Relaxed point defects in Ag2CdGeSeTe3 (P1)

Each is one defect in a periodic cell, named by the atoms that it adds and removes. Nearby atoms may have rearranged, and its site needn't be the most stable one. Unless it was free, the lattice is the bulk crystal's, which may come from another functional.

Ag in place of one Cd atom (Ag25Cd11Ge12Se12Te36, charge -1), relaxed in r2SCAN:
96
Lattice="-9.5403 -9.551 6.1515 -6.3048 6.234 12.1821 -6.3752 6.3857 -12.2971" pbc="T T T"
Se -8.066 4.904 -10.629
Te -8.069 7.934 -7.784
Ag -12.702 0.16 -6.088
Ag -9.707 3.112 -6.064
Ag -3.351 3.141 -6.056
Te -14.163 -1.714 -4.663
Te -7.839 4.607 -4.64
Se -11.24 1.685 -4.511
Se -4.876 1.703 -4.467
Se -11.208 8.015 -4.539
Ag -15.873 -0.053 -3.186
Ag -9.581 0.03 -3.16
Ge -12.597 3.088 -3.159
Ag -9.53 6.326 -3.178
Ge -12.707 -3.216 -3.125
Ge -6.291 3.122 -3.124
Te -14.197 1.625 -1.674
Te -11.225 11.064 -1.692
Te -14.236 -4.719 -1.609
Te -11.263 -1.614 -1.625
Te -7.849 1.637 -1.637
Te -11.234 4.738 -1.636
Te -4.876 4.739 -1.626
Cd -15.842 -3.077 0.017
Cd -9.51 -3.057 0.037
Ag -12.869 -0.079 0.038
Cd -15.805 3.245 -0.025
Cd -9.472 3.273 -0.002
Ag -12.856 6.254 0.017
Ag -6.495 6.272 0.033
Ag -6.511 -0.068 0.072
Ag -0.135 -0.025 0.122
Te -11.038 -4.931 1.524
Te -17.36 1.387 1.473
Te -11.009 1.401 1.493
Te -4.651 1.417 1.515
Te -10.987 7.732 1.456
Se -14.392 -1.511 1.635
Se -14.362 4.804 1.588
Se -8.017 4.828 1.622
Se -8.04 -1.503 1.652
Ag -12.701 9.442 2.91
Ag -12.717 -3.203 2.984
Ag -6.391 -3.22 3.023
Ge -15.814 -0.103 2.983
Ge -9.457 -0.092 2.999
Ge -3.106 -0.081 3.027
Ag -19.011 3.128 2.963
Ag -12.701 3.118 2.954
Ag -6.337 3.133 2.979
Ge -15.813 6.165 2.969
Ge -9.444 6.236 2.968
Ge -9.463 -6.378 3.06
Te -14.397 7.827 4.428
Te -11.027 -7.893 4.532
Te -17.382 -1.575 4.478
Te -11.014 -1.569 4.496
Te -4.662 -1.573 4.507
Te -14.416 1.52 4.489
Te -8.044 1.52 4.503
Te -17.414 4.809 4.482
Te -11.007 4.76 4.465
Te -8.035 7.854 4.466
Te -8.035 -4.84 4.565
Cd -18.999 0.066 6.121
Cd -12.639 0.064 6.128
Ag -16.064 3.068 6.108
Cd -12.652 6.387 6.102
Cd -12.64 -6.272 6.174
Ag -9.658 -3.303 6.172
Cd -6.285 0.046 6.158
Ag -9.659 3.051 6.168
Ag -3.304 3.072 6.179
Te -14.174 -1.803 7.63
Te -14.178 4.504 7.589
Te -7.8 4.532 7.603
Te -7.817 -1.807 7.653
Se -17.547 1.61 7.737
Se -11.193 -4.708 7.791
Se -11.187 1.615 7.754
Ge -12.62 -3.301 9.132
Ag -15.879 -0.078 9.085
Ag -9.5 -0.085 9.1
Ge -12.615 3.028 9.096
Ge -6.247 3.043 9.116
Ag -9.488 6.256 9.072
Te -14.191 -4.767 10.633
Te -11.22 -1.68 10.638
Te -14.169 1.547 10.593
Te -7.818 1.571 10.607
Te -11.196 4.641 10.593
Cd -15.8 -3.129 12.283
Ag -12.831 -0.155 12.309
Cd -9.45 3.173 12.263
Te -10.965 1.307 13.753
Se -14.362 -1.583 13.893

One Ag vacancy (Ag23Cd12Ge12Se12Te36, charge -1), relaxed in r2SCAN:
95
Lattice="-9.5403 -9.551 6.1515 -6.3048 6.234 12.1821 -6.3752 6.3857 -12.2971" pbc="T T T"
Se -7.995 5.114 -10.753
Te -8.067 7.937 -7.801
Ag -9.702 3.094 -6.075
Ag -3.344 3.141 -6.059
Cd -12.788 0.06 -6.024
Te -14.306 -1.967 -4.778
Te -7.844 4.602 -4.628
Se -11.265 1.667 -4.505
Se -11.195 8.042 -4.506
Se -4.838 1.702 -4.426
Ag -15.829 -0.147 -3.281
Ag -9.538 6.324 -3.164
Ge -12.69 -3.205 -3.14
Ag -9.562 0.002 -3.144
Ge -12.666 3.082 -3.145
Ge -6.284 3.122 -3.117
Te -14.248 1.579 -1.694
Te -14.223 -4.711 -1.63
Te -11.273 -1.609 -1.615
Te -7.851 1.635 -1.634
Te -11.262 4.705 -1.644
Te -4.853 4.702 -1.602
Te -11.439 11.151 -1.513
Cd -15.849 -3.083 -0.003
Cd -15.836 3.21 0.001
Cd -9.474 3.263 0.006
Ag -12.84 6.278 0.026
Ag -6.481 6.262 0.014
Cd -9.518 -3.076 0.05
Ag -12.882 -0.079 0.052
Ag -6.476 -0.07 0.068
Te -17.41 1.406 1.54
Te -11.019 1.401 1.509
Te -4.656 1.428 1.541
Te -11.003 7.781 1.47
Te -11.043 -4.937 1.566
Se -14.421 -1.515 1.641
Se -8.046 -1.497 1.64
Se -14.384 4.81 1.589
Se -8.03 4.839 1.61
Ag -12.802 9.587 2.819
Ag -12.738 -3.199 3
Ag -6.344 -3.182 2.999
Ge -15.839 -0.11 2.999
Ge -9.457 -0.095 3.008
Ge -3.086 -0.096 3.004
Ag -12.716 3.131 2.965
Ag -6.355 3.15 2.973
Ge -15.804 6.216 2.958
Ge -9.457 6.261 2.951
Ge -9.493 -6.43 3.084
Ag -19.178 3.022 3.062
Te -17.401 4.761 4.438
Te -14.369 7.859 4.414
Te -8.042 -4.799 4.526
Te -17.407 -1.567 4.506
Te -11.015 -1.575 4.504
Te -4.653 -1.553 4.523
Te -14.425 1.511 4.495
Te -8.047 1.522 4.512
Te -11 4.771 4.462
Te -8.026 7.852 4.467
Te -10.766 -8.001 4.71
Cd -12.583 -6.391 6.109
Cd -19.057 0.136 6.063
Cd -12.64 0.065 6.141
Ag -16.051 3.064 6.139
Cd -12.609 6.418 6.111
Ag -9.672 -3.318 6.196
Cd -6.26 0.083 6.182
Ag -9.634 3.075 6.176
Ag -3.286 3.066 6.177
Te -14.169 -1.813 7.632
Te -7.825 -1.797 7.644
Te -14.156 4.525 7.581
Te -7.798 4.55 7.648
Se -17.551 1.597 7.734
Se -11.189 1.632 7.748
Se -11.208 -4.75 7.775
Ge -12.608 -3.324 9.121
Ag -15.868 -0.078 9.079
Ag -9.512 -0.067 9.109
Ge -12.593 3.054 9.109
Ge -6.221 3.083 9.166
Ag -9.365 6.362 9.189
Te -14.187 -4.767 10.636
Te -11.213 -1.696 10.635
Te -14.162 1.56 10.59
Te -7.821 1.58 10.604
Te -11.151 4.655 10.596
Cd -15.801 -3.143 12.306
Ag -12.82 -0.162 12.299
Cd -9.352 3.245 12.312
Te -10.939 1.341 13.724
Se -14.35 -1.574 13.901
